Relaxed structures from a DFT study of Zr(NEtMe)4 adsorbed on bare W(110)

They can include metastable forms and reference structures, such as a clean host or a free molecule. Learned potentials proposed many of the starting structures, and made any amorphous part.

A slab (C12H32N4W84Zr), relaxed in r2SCAN+rVV10 with the first 42 atoms held:
133
Lattice="12.9382 0 0 -5.9863 11.47 0 0 0 31" pbc="T T F"
W 3.862 0.273 5
W 11.586 0.819 5
W 6.373 1.365 5
W 1.159 1.912 5
W 8.883 2.458 5
W 3.669 3.004 5
W -1.545 3.55 5
W 6.179 4.096 5
W 0.966 4.643 5
W 8.69 5.189 5
W 3.476 5.735 5
W -1.738 6.281 5
W 5.986 6.827 5
W 0.772 7.374 5
W 8.497 7.92 5
W 3.283 8.466 5
W -1.931 9.012 5
W 5.793 9.558 5
W 0.579 10.104 5
W -4.635 10.651 5
W 3.09 11.197 5
W 0 0 7.235
W 7.724 0.546 7.235
W 2.51 1.092 7.235
W 10.235 1.639 7.235
W 5.021 2.185 7.235
W -0.193 2.731 7.235
W 7.531 3.277 7.235
W 2.317 3.823 7.235
W 10.042 4.37 7.235
W 4.828 4.916 7.235
W -0.386 5.462 7.235
W 7.338 6.008 7.235
W 2.124 6.554 7.235
W -3.09 7.101 7.235
W 4.635 7.647 7.235
W -0.579 8.193 7.235
W 7.145 8.739 7.235
W 1.931 9.285 7.235
W -3.283 9.832 7.235
W 4.441 10.378 7.235
W -0.772 10.924 7.235
W 3.868 0.294 9.485
W 11.589 0.82 9.467
W 6.367 1.365 9.47
W 1.173 1.927 9.485
W 8.882 2.458 9.462
W 3.681 3.023 9.492
W -1.545 3.549 9.47
W 6.168 4.08 9.486
W 0.968 4.639 9.47
W 8.691 5.194 9.47
W 3.467 5.719 9.483
W -1.738 6.284 9.469
W 5.979 6.813 9.485
W 0.774 7.374 9.461
W 8.495 7.918 9.469
W 3.287 8.469 9.469
W -1.932 9.015 9.468
W 5.793 9.556 9.469
W 0.579 10.104 9.469
W -4.633 10.652 9.458
W 3.091 11.198 9.469
W 7.742 0.528 11.606
W 2.521 1.1 11.615
W 10.236 1.627 11.631
W -0.222 2.719 11.631
W 7.564 3.262 11.585
W 10.047 4.369 11.626
W -0.411 5.473 11.604
W 7.377 6.03 11.637
W 2.098 6.581 11.587
W -3.079 7.109 11.644
W 4.635 7.689 11.634
W -0.588 8.19 11.633
W 7.155 8.756 11.627
W 1.928 9.29 11.627
W -3.286 9.82 11.62
W 4.447 10.392 11.643
W -0.764 10.893 11.626
W 6.949 11.459 11.618
W 5.048 2.167 11.805
W 2.287 3.857 11.793
W 4.829 4.921 11.771
H 5.067 7.547 13.831
H -0.073 2.894 13.905
H 7.105 4.631 13.927
H 7.025 6.405 13.897
H -0.879 11.088 13.911
H 2.706 0.309 14.045
N 5.161 5.419 13.982
H 1.289 1.786 14.134
N 5.218 1.751 14.093
N 1.831 3.808 14.052
H 7.051 2.842 14.157
H 0.235 5.196 14.214
H 1.83 5.935 14.184
H 3.504 6.741 14.195
H 7.236 1.099 14.25
Zr 4.002 3.552 14.347
C 6.585 5.483 14.367
C 4.572 6.698 14.382
C 0.896 2.745 14.459
C 4.797 0.433 14.612
C 6.599 1.939 14.569
C 1.277 5.072 14.559
C 3.336 0.282 14.946
H 4.753 6.939 15.435
H -2.826 10.774 15.4
H 5.384 0.216 15.514
H 3.002 1.053 15.648
H 6.641 1.999 15.665
H 1.268 5.112 15.654
C 0.533 2.681 15.939
C 6.913 5.532 15.854
H 7.998 5.489 15.969
H 0.01 1.742 16.129
H -0.124 3.495 16.247
H 3.358 5.427 16.298
H 6.568 6.447 16.337
H 6.471 4.675 16.367
N 4.115 3.464 16.456
H 1.436 2.708 16.553
H 5.076 1.693 16.95
C 3.636 4.693 17.062
C 4.648 2.559 17.456
H 2.745 4.552 17.689
H 4.411 5.168 17.686
H 2.814 1.529 18.005
H 5.479 3.049 17.996
C 3.639 2.057 18.488
H 3.221 2.87 19.083
H 4.126 1.363 19.177

A slab (C12H32N4W84Zr), relaxed in r2SCAN+rVV10 with the first 42 atoms held:
133
Lattice="12.9382 0 0 -5.9863 11.47 0 0 0 31" pbc="T T F"
W 3.862 0.273 5
W 11.586 0.819 5
W 6.373 1.365 5
W 1.159 1.912 5
W 8.883 2.458 5
W 3.669 3.004 5
W -1.545 3.55 5
W 6.179 4.096 5
W 0.966 4.643 5
W 8.69 5.189 5
W 3.476 5.735 5
W -1.738 6.281 5
W 5.986 6.827 5
W 0.772 7.374 5
W 8.497 7.92 5
W 3.283 8.466 5
W -1.931 9.012 5
W 5.793 9.558 5
W 0.579 10.104 5
W -4.635 10.651 5
W 3.09 11.197 5
W 0 0 7.235
W 7.724 0.546 7.235
W 2.51 1.092 7.235
W 10.235 1.639 7.235
W 5.021 2.185 7.235
W -0.193 2.731 7.235
W 7.531 3.277 7.235
W 2.317 3.823 7.235
W 10.042 4.37 7.235
W 4.828 4.916 7.235
W -0.386 5.462 7.235
W 7.338 6.008 7.235
W 2.124 6.554 7.235
W -3.09 7.101 7.235
W 4.635 7.647 7.235
W -0.579 8.193 7.235
W 7.145 8.739 7.235
W 1.931 9.285 7.235
W -3.283 9.832 7.235
W 4.441 10.378 7.235
W -0.772 10.924 7.235
W 3.858 0.274 9.47
W 11.599 0.835 9.485
W 6.373 1.367 9.467
W 1.149 1.888 9.498
W 8.883 2.459 9.462
W 3.654 2.988 9.48
W -1.54 3.548 9.471
W 6.179 4.099 9.462
W 0.958 4.622 9.486
W 8.688 5.188 9.469
W 3.475 5.735 9.458
W -1.737 6.282 9.469
W 5.987 6.83 9.47
W 0.774 7.373 9.468
W 8.496 7.918 9.467
W 3.284 8.466 9.469
W -1.93 9.015 9.465
W 5.803 9.572 9.481
W 0.58 10.103 9.469
W -4.624 10.666 9.492
W 3.088 11.194 9.465
W 7.717 0.55 11.622
W 10.202 1.654 11.59
W 5.053 2.193 11.597
W 7.529 3.288 11.633
W 2.31 3.82 11.604
W 10.022 4.386 11.609
W 4.836 4.924 11.62
W -0.393 5.49 11.621
W 7.334 5.992 11.641
W 2.126 6.563 11.629
W -3.083 7.096 11.62
W 4.617 7.626 11.625
W -0.567 8.199 11.633
W 7.142 8.698 11.638
W 1.918 9.274 11.644
W -3.246 9.82 11.603
W 4.402 10.361 11.624
W -0.747 10.923 11.614
W 0.005 0.001 11.775
W 2.541 1.071 11.832
W -0.233 2.746 11.805
H 6.501 8.744 13.714
H 4.607 10.1 13.693
H 10.578 2.201 14.028
H -4.781 9.449 13.98
H -2.768 9.894 14.001
N 6.578 10.859 13.969
H 10.721 0.371 14.124
N 2.942 1.33 14.094
H 4.502 2.792 14.134
N -0.443 3.079 14.096
H 2.884 3.468 14.087
H -0.45 5.209 14.1
H 10.576 3.937 14.204
H 4.8 0.353 14.29
H 1.143 4.483 14.336
C 7.111 9.533 14.254
C 5.157 10.863 14.337
Zr 0.765 1.257 14.379
C 3.472 2.641 14.502
C 11.086 3.02 14.553
C 0.089 4.363 14.578
C 3.822 0.357 14.802
C -2.667 10.417 14.963
H 7.012 9.227 15.301
H -1.929 9.839 15.525
H -3.612 10.38 15.504
H 3.503 2.74 15.595
H -0.049 4.486 15.658
H 4.002 0.757 15.81
C 4.772 10.448 15.751
H 3.696 10.596 15.864
H 4.981 9.398 15.956
C 10.856 2.852 16.05
H 9.784 2.734 16.225
H 1.382 2.89 16.247
N 0.797 0.866 16.444
H 11.371 1.969 16.433
H 5.287 11.068 16.483
H -1.751 3.72 16.622
H 7.427 10.352 16.943
C 1.24 2.122 17.021
C -5.167 11.269 17.424
H 2.206 2.027 17.542
H 0.517 2.556 17.726
H -4.127 11.078 17.746
H 11.889 0.313 18.42
C -0.021 0.051 18.677
H 0.39 0.859 19.282
H 6.909 10.624 19.298

A slab (C12H32N4W84Zr), relaxed in r2SCAN+rVV10 with the first 42 atoms held:
133
Lattice="12.9382 0 0 -5.9863 11.47 0 0 0 31" pbc="T T F"
W 3.862 0.273 5
W 11.586 0.819 5
W 6.373 1.365 5
W 1.159 1.912 5
W 8.883 2.458 5
W 3.669 3.004 5
W -1.545 3.55 5
W 6.179 4.096 5
W 0.966 4.643 5
W 8.69 5.189 5
W 3.476 5.735 5
W -1.738 6.281 5
W 5.986 6.827 5
W 0.772 7.374 5
W 8.497 7.92 5
W 3.283 8.466 5
W -1.931 9.012 5
W 5.793 9.558 5
W 0.579 10.104 5
W -4.635 10.651 5
W 3.09 11.197 5
W 0 0 7.235
W 7.724 0.546 7.235
W 2.51 1.092 7.235
W 10.235 1.639 7.235
W 5.021 2.185 7.235
W -0.193 2.731 7.235
W 7.531 3.277 7.235
W 2.317 3.823 7.235
W 10.042 4.37 7.235
W 4.828 4.916 7.235
W -0.386 5.462 7.235
W 7.338 6.008 7.235
W 2.124 6.554 7.235
W -3.09 7.101 7.235
W 4.635 7.647 7.235
W -0.579 8.193 7.235
W 7.145 8.739 7.235
W 1.931 9.285 7.235
W -3.283 9.832 7.235
W 4.441 10.378 7.235
W -0.772 10.924 7.235
W 3.876 0.297 9.492
W 11.59 0.82 9.469
W 6.376 1.368 9.478
W 1.161 1.91 9.474
W 8.885 2.445 9.453
W 3.669 3.007 9.47
W -1.543 3.552 9.467
W 6.176 4.093 9.483
W 0.962 4.643 9.472
W 8.694 5.19 9.466
W 3.47 5.736 9.451
W -1.739 6.285 9.476
W 5.981 6.828 9.466
W 0.767 7.373 9.468
W 8.484 7.902 9.497
W 3.281 8.467 9.468
W -1.938 9.01 9.467
W 5.796 9.563 9.474
W 0.579 10.11 9.473
W -4.631 10.649 9.47
W 3.094 11.196 9.471
W -0.003 0.007 11.643
W 2.502 1.092 11.626
W 10.236 1.637 11.609
W -0.186 2.73 11.633
W 7.57 3.276 11.594
W 2.32 3.82 11.626
W 10.055 4.363 11.608
W 4.801 4.933 11.616
W -0.38 5.46 11.637
W 2.125 6.54 11.618
W 4.622 7.654 11.602
W -0.576 8.193 11.642
W 7.14 8.778 11.635
W 1.929 9.269 11.612
W -3.289 9.84 11.643
W 4.442 10.381 11.631
W -0.794 10.901 11.601
W 7.719 0.55 11.685
W -3.075 7.121 11.655
W 7.31 5.982 11.802
W 5.071 2.218 11.886
H 1.283 11.216 13.575
H -3.562 7.234 13.76
N 7.463 6.306 13.94
N 5.127 2.066 14.036
H 7.127 8.423 13.993
H 7.763 1.452 14.091
H 5.66 7.382 14.099
H 9.376 5.503 14.234
H 3.233 2.992 14.306
H 9.623 3.501 14.321
Zr 6.328 4.194 14.316
C 7.192 0.558 14.352
H 3.181 5.005 14.397
C 8.854 6.444 14.394
C 6.702 7.468 14.4
H -0.87 11.462 14.399
H 3.22 1.232 14.485
C 5.744 0.866 14.665
C 3.802 2.148 14.683
H 3.557 7.435 14.822
H 7.698 0.086 15.198
H 9.411 2.01 15.195
C 9.292 3.104 15.287
H 1.975 6.863 15.334
C 3.486 5.339 15.394
N 7.885 3.432 15.459
N 4.913 5.087 15.536
C 3.046 6.791 15.542
H 6.728 7.585 15.489
H 5.643 0.977 15.753
H 3.91 2.252 15.773
C 9.086 6.934 15.819
H -2.785 6.866 16.035
H -4.148 7.974 15.953
H -1.677 3.365 16.095
H 2.933 4.722 16.124
C 10.232 3.582 16.388
H 8.547 6.314 16.538
H 3.217 7.183 16.547
H 10.145 4.655 16.554
C 7.362 2.901 16.711
H 6.268 2.976 16.747
H 7.615 1.837 16.827
C 5.407 5.501 16.838
H 6.479 5.308 16.932
H 5.267 6.576 17.009
H 10.043 3.074 17.335
H 7.747 3.431 17.592
H 4.897 4.968 17.657

The free adsorbate (C12H32N4Zr), relaxed in r2SCAN+rVV10:
49
C12H32N4Zr
Zr 0.194 0.068 -0.2
C -3.766 0.074 0.625
C -2.76 -0.797 -0.125
N -1.752 -0.052 -0.857
C -2.261 0.607 -2.04
H -3.244 0.722 1.332
H -4.337 0.703 -0.059
H -4.476 -0.543 1.18
H -3.298 -1.47 -0.813
H -2.254 -1.448 0.6
H -1.447 1.106 -2.574
H -2.719 -0.114 -2.734
H -3.019 1.371 -1.818
C -1.175 -1.246 3.504
C 0.035 -1.202 2.572
N 0.213 0.058 1.872
C 0.554 1.158 2.748
H -2.09 -1.006 2.959
H -1.073 -0.53 4.321
H -1.284 -2.238 3.946
H 0.941 -1.444 3.154
H -0.064 -2.002 1.825
H -0.263 1.435 3.428
H 0.801 2.046 2.161
H 1.43 0.922 3.373
C -0.336 -2.905 -2.181
C 1.065 -2.782 -1.616
N 1.258 -1.563 -0.867
C 2.6 -1.465 -0.321
H -0.566 -2.065 -2.839
H -1.082 -2.913 -1.383
H -0.437 -3.829 -2.753
H 1.281 -3.655 -0.975
H 1.798 -2.833 -2.439
H 2.72 -0.541 0.265
H 3.367 -1.441 -1.11
H 2.838 -2.301 0.353
C 3.345 2.797 -0.929
C 2.256 2.043 -1.689
N 1.061 1.786 -0.913
C 0.281 2.968 -0.604
H 4.232 2.923 -1.552
H 3.63 2.248 -0.029
H 3.01 3.791 -0.627
H 2.655 1.081 -2.026
H 1.996 2.608 -2.6
H -0.008 3.516 -1.513
H 0.798 3.672 0.062
H -0.653 2.685 -0.095

A slab (C12H32N4W84Zr), relaxed in rev-vdW-DF2 with the first 42 atoms held:
133
Lattice="12.9809 0 0 -6.0061 11.5079 0 0 0 31.1023" pbc="T T F"
W 3.875 0.274 5.016
W 11.624 0.822 5.016
W 6.394 1.369 5.016
W 1.163 1.918 5.016
W 8.912 2.466 5.016
W 3.681 3.014 5.016
W -1.55 3.562 5.016
W 6.199 4.109 5.016
W 0.969 4.658 5.016
W 8.719 5.206 5.016
W 3.487 5.754 5.016
W -1.744 6.302 5.016
W 6.006 6.849 5.016
W 0.774 7.398 5.016
W 8.525 7.946 5.016
W 3.294 8.494 5.016
W -1.937 9.042 5.016
W 5.812 9.589 5.016
W 0.581 10.137 5.016
W -4.65 10.686 5.016
W 3.1 11.234 5.016
W 0 0 7.259
W 7.75 0.548 7.259
W 2.518 1.096 7.259
W 10.269 1.644 7.259
W 5.038 2.192 7.259
W -0.194 2.74 7.259
W 7.556 3.288 7.259
W 2.325 3.836 7.259
W 10.075 4.384 7.259
W 4.844 4.932 7.259
W -0.387 5.48 7.259
W 7.362 6.028 7.259
W 2.131 6.576 7.259
W -3.1 7.124 7.259
W 4.65 7.672 7.259
W -0.581 8.22 7.259
W 7.169 8.768 7.259
W 1.937 9.316 7.259
W -3.294 9.864 7.259
W 4.456 10.412 7.259
W -0.775 10.96 7.259
W 3.881 0.295 9.514
W 11.629 0.822 9.495
W 6.387 1.37 9.501
W 1.178 1.935 9.514
W 8.912 2.466 9.492
W 3.693 3.033 9.524
W -1.551 3.562 9.499
W 6.186 4.093 9.518
W 0.973 4.654 9.5
W 8.719 5.21 9.498
W 3.479 5.735 9.514
W -1.744 6.304 9.499
W 5.997 6.834 9.514
W 0.776 7.399 9.491
W 8.523 7.945 9.499
W 3.298 8.496 9.497
W -1.939 9.046 9.496
W 5.813 9.588 9.498
W 0.582 10.137 9.498
W -4.648 10.688 9.489
W 3.101 11.235 9.498
W 7.769 0.528 11.644
W 7.589 3.272 11.621
W -0.413 5.492 11.643
W 2.103 6.603 11.624
W 2.532 1.106 11.65
W 10.267 1.633 11.666
W -0.224 2.73 11.659
W 10.08 4.384 11.661
W 7.401 6.051 11.664
W -3.087 7.132 11.68
W 4.648 7.715 11.66
W -0.588 8.215 11.669
W 7.179 8.786 11.662
W 1.934 9.321 11.662
W -3.295 9.852 11.655
W 4.46 10.428 11.679
W -0.762 10.927 11.656
W 6.972 11.498 11.653
W 5.065 2.175 11.848
W 2.3 3.874 11.84
W 4.838 4.932 11.82
H -0.079 2.875 13.93
H 7.054 6.398 13.909
H 5.075 7.565 13.898
H 7.113 4.611 13.99
N 5.172 5.428 14.025
H -0.872 11.117 13.968
H 2.723 0.286 14.089
H 1.295 1.76 14.147
N 1.832 3.795 14.097
N 5.243 1.749 14.151
H 7.097 2.827 14.186
H 3.5 6.747 14.226
H 7.265 1.07 14.271
H 0.227 5.188 14.256
H 1.833 5.929 14.254
Zr 4.013 3.551 14.396
C 6.6 5.486 14.41
C 4.573 6.704 14.437
C 0.896 2.72 14.491
C 6.638 1.922 14.607
C 1.271 5.057 14.617
C 4.817 0.427 14.675
C 3.35 0.272 15.002
H 4.734 6.93 15.506
H -2.829 10.799 15.471
H 5.404 0.213 15.588
H 3.003 1.053 15.698
H 6.702 1.975 15.711
H 1.249 5.083 15.72
C 6.939 5.582 15.898
C 0.522 2.63 15.971
H 8.032 5.522 16.008
H -0.014 1.683 16.138
H -0.139 3.446 16.293
H 6.483 4.746 16.449
H 3.298 5.506 16.436
H 6.612 6.527 16.354
N 4.098 3.542 16.521
H 1.424 2.636 16.601
H 5.132 1.782 16.966
C 3.6 4.746 17.173
C 4.666 2.622 17.498
H 2.715 4.562 17.813
H 4.379 5.211 17.814
H 2.868 1.493 18.024
H 5.484 3.132 18.058
C 3.677 2.047 18.521
H 3.224 2.829 19.146
H 4.201 1.351 19.193

A slab (C12H32N4W84Zr), relaxed in vdW-DF2 with the first 42 atoms held:
133
Lattice="13.2824 0 0 -6.1456 11.7751 0 0 0 31.8246" pbc="T T F"
W 3.965 0.28 5.133
W 11.894 0.841 5.133
W 6.543 1.401 5.133
W 1.19 1.963 5.133
W 9.119 2.523 5.133
W 3.767 3.084 5.133
W -1.586 3.644 5.133
W 6.343 4.205 5.133
W 0.992 4.766 5.133
W 8.921 5.327 5.133
W 3.568 5.888 5.133
W -1.784 6.448 5.133
W 6.145 7.009 5.133
W 0.792 7.57 5.133
W 8.723 8.131 5.133
W 3.37 8.691 5.133
W -1.982 9.252 5.133
W 5.947 9.812 5.133
W 0.594 10.373 5.133
W -4.758 10.934 5.133
W 3.172 11.495 5.133
W 0 0 7.427
W 7.929 0.56 7.427
W 2.577 1.121 7.427
W 10.507 1.683 7.427
W 5.155 2.243 7.427
W -0.198 2.804 7.427
W 7.731 3.364 7.427
W 2.379 3.925 7.427
W 10.309 4.486 7.427
W 4.956 5.047 7.427
W -0.396 5.607 7.427
W 7.533 6.168 7.427
W 2.181 6.728 7.427
W -3.172 7.29 7.427
W 4.758 7.85 7.427
W -0.594 8.411 7.427
W 7.335 8.972 7.427
W 1.982 9.532 7.427
W -3.37 10.094 7.427
W 4.559 10.654 7.427
W -0.792 11.215 7.427
W 3.972 0.3 9.734
W 11.897 0.839 9.717
W 6.534 1.405 9.728
W 1.206 1.982 9.736
W 9.116 2.525 9.716
W -1.587 3.644 9.719
W 0.999 4.763 9.728
W 8.921 5.332 9.719
W -1.783 6.45 9.723
W 6.134 6.99 9.736
W 0.797 7.569 9.715
W 8.722 8.133 9.718
W 3.376 8.693 9.719
W -1.985 9.254 9.719
W 5.95 9.814 9.718
W 0.595 10.372 9.719
W -4.757 10.935 9.712
W 3.172 11.496 9.723
W 3.782 3.106 9.772
W 6.323 4.186 9.751
W 3.56 5.858 9.752
W 7.948 0.547 11.922
W 2.582 1.121 11.914
W 10.501 1.672 11.941
W -0.235 2.799 11.91
W 7.758 3.353 11.9
W 10.311 4.489 11.93
W -0.416 5.619 11.918
W 7.572 6.189 11.91
W 2.162 6.75 11.906
W 4.754 7.892 11.911
W -0.599 8.402 11.942
W 7.344 8.989 11.937
W 1.983 9.536 11.933
W -3.371 10.08 11.93
W -0.776 11.182 11.915
W 7.13 11.766 11.928
W -3.159 7.297 11.955
W 4.562 10.669 11.956
W 5.177 2.227 12.132
W 2.358 3.958 12.162
W 4.95 5.038 12.164
H 0.036 2.827 14.414
H 7.263 4.725 14.501
N 5.284 5.482 14.524
H -0.883 11.404 14.454
H 2.826 0.233 14.613
H 1.43 1.787 14.633
N 1.903 3.845 14.552
H 7.159 6.475 14.553
H 5.129 7.619 14.569
H 7.375 1.124 14.723
N 5.325 1.758 14.693
H 7.166 2.865 14.721
H 0.262 5.209 14.723
H 1.839 5.984 14.714
H 3.588 6.777 14.747
Zr 4.113 3.587 14.861
C 0.992 2.722 14.968
C 6.726 5.547 14.967
C 4.637 6.739 15.017
C 6.752 1.94 15.112
C 1.298 5.113 15.075
C 4.929 0.389 15.184
C 3.452 0.169 15.505
H -2.823 10.935 15.907
H 5.508 0.179 16.091
H 4.724 6.846 16.102
H 6.85 1.943 16.205
H 1.283 5.138 16.168
H 3.09 0.879 16.252
C 0.635 2.616 16.466
C 7.014 5.522 16.484
H 0.113 1.669 16.626
H 8.099 5.528 16.622
H -0.031 3.417 16.792
N 4.11 3.618 17.024
H 6.612 4.623 16.952
H 6.612 6.393 17.004
H 1.528 2.628 17.091
H 3.226 5.556 17.051
H 5.229 1.887 17.433
C 3.565 4.787 17.744
C 4.734 2.683 17.986
H 2.706 4.531 18.38
H 4.329 5.244 18.393
H 2.988 1.458 18.502
H 5.521 3.211 18.552
C 3.774 2.025 19.007
H 4.336 1.333 19.64
H 3.3 2.759 19.66
